Relaxed structures from a DFT study of HN(CH3)2 adsorbed on W(110)

They can include metastable forms and reference structures, such as a clean host or a free molecule. Learned potentials proposed many of the starting structures, and made any amorphous part.

A slab (C2H7NW64), relaxed in rev-vdW-DF2 with the first 32 atoms held:
74
Lattice="10.9878 0 0 -3.6626 10.3594 0 0 0 25" pbc="T T F"
W 0 0 6
W 2.747 0 6
W 5.494 0 6
W 8.241 0 6
W -0.916 2.59 6
W 1.831 2.59 6
W 4.578 2.59 6
W 7.325 2.59 6
W -1.831 5.18 6
W 0.916 5.18 6
W 3.663 5.18 6
W 6.41 5.18 6
W -2.747 7.769 6
W 0 7.769 6
W 2.747 7.769 6
W 5.494 7.769 6
W 0.916 1.295 8.243
W 3.663 1.295 8.243
W 6.41 1.295 8.243
W 9.156 1.295 8.243
W 0 3.885 8.243
W 2.747 3.885 8.243
W 5.494 3.885 8.243
W 8.241 3.885 8.243
W -0.916 6.475 8.243
W 1.831 6.475 8.243
W 4.578 6.475 8.243
W 7.325 6.475 8.243
W -1.831 9.064 8.243
W 0.916 9.064 8.243
W 3.663 9.064 8.243
W 6.41 9.064 8.243
W 2.748 0 10.489
W 5.497 0.002 10.486
W 8.242 0.001 10.485
W -0.915 2.588 10.484
W 1.832 2.592 10.487
W 4.579 2.59 10.489
W 7.326 2.591 10.49
W -1.831 5.177 10.486
W 0.916 5.181 10.485
W 3.662 5.18 10.49
W 6.41 5.18 10.489
W -2.748 7.77 10.486
W -0.015 7.779 10.495
W 2.747 7.769 10.485
W 5.491 7.769 10.486
W -3.647 10.349 10.495
W 0.923 1.309 12.641
W -0.916 6.461 12.64
W 7.315 6.463 12.645
W 0.934 9.078 12.636
W 6.402 9.051 12.643
W 3.674 1.306 12.651
W 6.414 1.295 12.662
W 9.159 1.292 12.654
W 0.001 3.884 12.656
W 2.747 3.889 12.66
W 5.494 3.883 12.664
W 8.241 3.881 12.658
W 1.83 6.478 12.658
W 4.573 6.475 12.66
W 3.665 9.065 12.658
W -1.841 9.065 12.793
N -1.719 9.088 15.111
H -0.787 9.521 15.183
H -0.863 7.161 15.349
H 1.06 0.636 15.407
H 8.366 7.26 15.668
H 7.293 9.607 15.666
C -1.66 7.775 15.796
C -2.671 9.977 15.819
H -1.452 7.908 16.872
H -2.443 10.003 16.899

A slab (C2H7NW64), relaxed in rev-vdW-DF2 with the first 32 atoms held:
74
Lattice="10.9878 0 0 -3.6626 10.3594 0 0 0 25" pbc="T T F"
W 0 0 6
W 2.747 0 6
W 5.494 0 6
W 8.241 0 6
W -0.916 2.59 6
W 1.831 2.59 6
W 4.578 2.59 6
W 7.325 2.59 6
W -1.831 5.18 6
W 0.916 5.18 6
W 3.663 5.18 6
W 6.41 5.18 6
W -2.747 7.769 6
W 0 7.769 6
W 2.747 7.769 6
W 5.494 7.769 6
W 0.916 1.295 8.243
W 3.663 1.295 8.243
W 6.41 1.295 8.243
W 9.156 1.295 8.243
W 0 3.885 8.243
W 2.747 3.885 8.243
W 5.494 3.885 8.243
W 8.241 3.885 8.243
W -0.916 6.475 8.243
W 1.831 6.475 8.243
W 4.578 6.475 8.243
W 7.325 6.475 8.243
W -1.831 9.064 8.243
W 0.916 9.064 8.243
W 3.663 9.064 8.243
W 6.41 9.064 8.243
W 0 0.001 10.49
W 5.494 0.002 10.485
W 8.239 0.001 10.491
W 1.831 2.591 10.488
W 4.563 2.6 10.495
W 7.323 2.589 10.485
W 10.068 2.59 10.485
W -1.83 5.181 10.485
W 0.93 5.169 10.497
W 3.662 5.18 10.488
W 6.413 5.181 10.484
W -2.746 7.769 10.49
W -0.001 7.768 10.485
W 2.746 7.774 10.485
W 5.493 7.77 10.489
W -0.916 10.356 10.484
W 0.91 1.285 12.644
W 3.656 1.28 12.64
W -0.013 3.878 12.641
W 5.505 3.895 12.639
W 1.833 6.489 12.641
W 4.586 6.484 12.644
W 6.403 1.299 12.661
W 9.151 1.296 12.658
W 8.24 3.885 12.658
W -0.916 6.475 12.66
W 7.329 6.473 12.658
W -1.829 9.062 12.659
W 0.915 9.065 12.658
W 3.659 9.069 12.658
W 6.408 9.065 12.663
W 2.74 3.888 12.799
N 2.779 3.862 15.126
H 3.623 3.28 15.233
H 1.579 2.139 15.42
H 3.961 5.6 15.413
H 0.725 3.699 15.61
H 2.2 5.839 15.611
C 1.665 3.162 15.811
C 3.039 5.154 15.808
H 1.842 3.131 16.9
H 3.134 5.001 16.897

A slab (C2H7NW64), relaxed in rev-vdW-DF2 with the first 32 atoms held:
74
Lattice="10.9878 0 0 -3.6626 10.3594 0 0 0 25" pbc="T T F"
W 0 0 6
W 2.747 0 6
W 5.494 0 6
W 8.241 0 6
W -0.916 2.59 6
W 1.831 2.59 6
W 4.578 2.59 6
W 7.325 2.59 6
W -1.831 5.18 6
W 0.916 5.18 6
W 3.663 5.18 6
W 6.41 5.18 6
W -2.747 7.769 6
W 0 7.769 6
W 2.747 7.769 6
W 5.494 7.769 6
W 0.916 1.295 8.243
W 3.663 1.295 8.243
W 6.41 1.295 8.243
W 9.156 1.295 8.243
W 0 3.885 8.243
W 2.747 3.885 8.243
W 5.494 3.885 8.243
W 8.241 3.885 8.243
W -0.916 6.475 8.243
W 1.831 6.475 8.243
W 4.578 6.475 8.243
W 7.325 6.475 8.243
W -1.831 9.064 8.243
W 0.916 9.064 8.243
W 3.663 9.064 8.243
W 6.41 9.064 8.243
W 2.745 0 10.484
W 5.491 -0.001 10.486
W 10.973 0.011 10.495
W -0.916 2.59 10.489
W 1.833 2.591 10.487
W 4.58 2.591 10.485
W 7.34 2.579 10.495
W -1.831 5.183 10.486
W 0.915 5.18 10.489
W 3.663 5.179 10.491
W 6.409 5.179 10.485
W -2.747 7.771 10.485
W 0 7.771 10.49
W 2.747 7.77 10.489
W 5.495 7.767 10.486
W 4.579 10.358 10.486
W 0.926 1.306 12.641
W 6.397 1.289 12.639
W 8.248 3.906 12.637
W 3.655 9.05 12.645
W 6.4 9.053 12.643
W 3.662 1.295 12.656
W 0.006 3.899 12.651
W 2.751 3.885 12.66
W 5.498 3.885 12.659
W -0.917 6.479 12.662
W 1.83 6.474 12.664
W 4.58 6.469 12.66
W 7.325 6.476 12.658
W -1.835 9.066 12.654
W 0.912 9.063 12.658
W 9.161 1.286 12.792
N 9.141 1.405 15.11
H 9.219 2.43 15.182
H 0.251 1.248 15.4
H 7.037 1.529 15.352
H 6.661 10.097 15.661
H 4.085 10.275 15.665
C 10.31 0.826 15.815
C 7.893 0.997 15.796
H 10.258 1.048 16.895
H 7.947 1.236 16.872

A slab (C2H7NW64), relaxed in rev-vdW-DF2 with the first 32 atoms held:
74
Lattice="10.9878 0 0 -3.6626 10.3594 0 0 0 25" pbc="T T F"
W 0 0 6
W 2.747 0 6
W 5.494 0 6
W 8.241 0 6
W -0.916 2.59 6
W 1.831 2.59 6
W 4.578 2.59 6
W 7.325 2.59 6
W -1.831 5.18 6
W 0.916 5.18 6
W 3.663 5.18 6
W 6.41 5.18 6
W -2.747 7.769 6
W 0 7.769 6
W 2.747 7.769 6
W 5.494 7.769 6
W 0.916 1.295 8.243
W 3.663 1.295 8.243
W 6.41 1.295 8.243
W 9.156 1.295 8.243
W 0 3.885 8.243
W 2.747 3.885 8.243
W 5.494 3.885 8.243
W 8.241 3.885 8.243
W -0.916 6.475 8.243
W 1.831 6.475 8.243
W 4.578 6.475 8.243
W 7.325 6.475 8.243
W -1.831 9.064 8.243
W 0.916 9.064 8.243
W 3.663 9.064 8.243
W 6.41 9.064 8.243
W 0.003 0.001 10.484
W 2.748 0.001 10.485
W 8.24 0 10.488
W -0.916 2.59 10.489
W 1.832 2.589 10.49
W 4.578 2.588 10.485
W 7.324 2.594 10.485
W -1.832 5.181 10.491
W 0.916 5.18 10.489
W 3.663 5.176 10.484
W 6.41 5.181 10.485
W -0.004 7.769 10.485
W 2.747 7.771 10.488
W 5.479 7.78 10.495
W 8.239 7.769 10.485
W 1.846 10.349 10.497
W 6.412 1.309 12.641
W 9.165 1.304 12.644
W 1.826 6.463 12.644
W 4.572 6.459 12.64
W 0.902 9.058 12.641
W 6.422 9.074 12.639
W 0.92 1.294 12.658
W 3.663 1.295 12.66
W 0 3.885 12.663
W 2.75 3.881 12.659
W 5.494 3.885 12.658
W 8.238 3.89 12.658
W -0.92 6.475 12.658
W 7.319 6.478 12.661
W -1.831 9.064 12.657
W 3.659 9.069 12.799
N 3.696 9.034 15.126
H 4.475 8.368 15.23
H 8.711 0.283 15.413
H 2.326 7.441 15.418
H 6.986 0.697 15.627
H 1.635 9.08 15.603
C 2.515 8.45 15.808
C 4.089 10.289 15.814
H 2.681 8.404 16.898
H 4.179 10.12 16.901
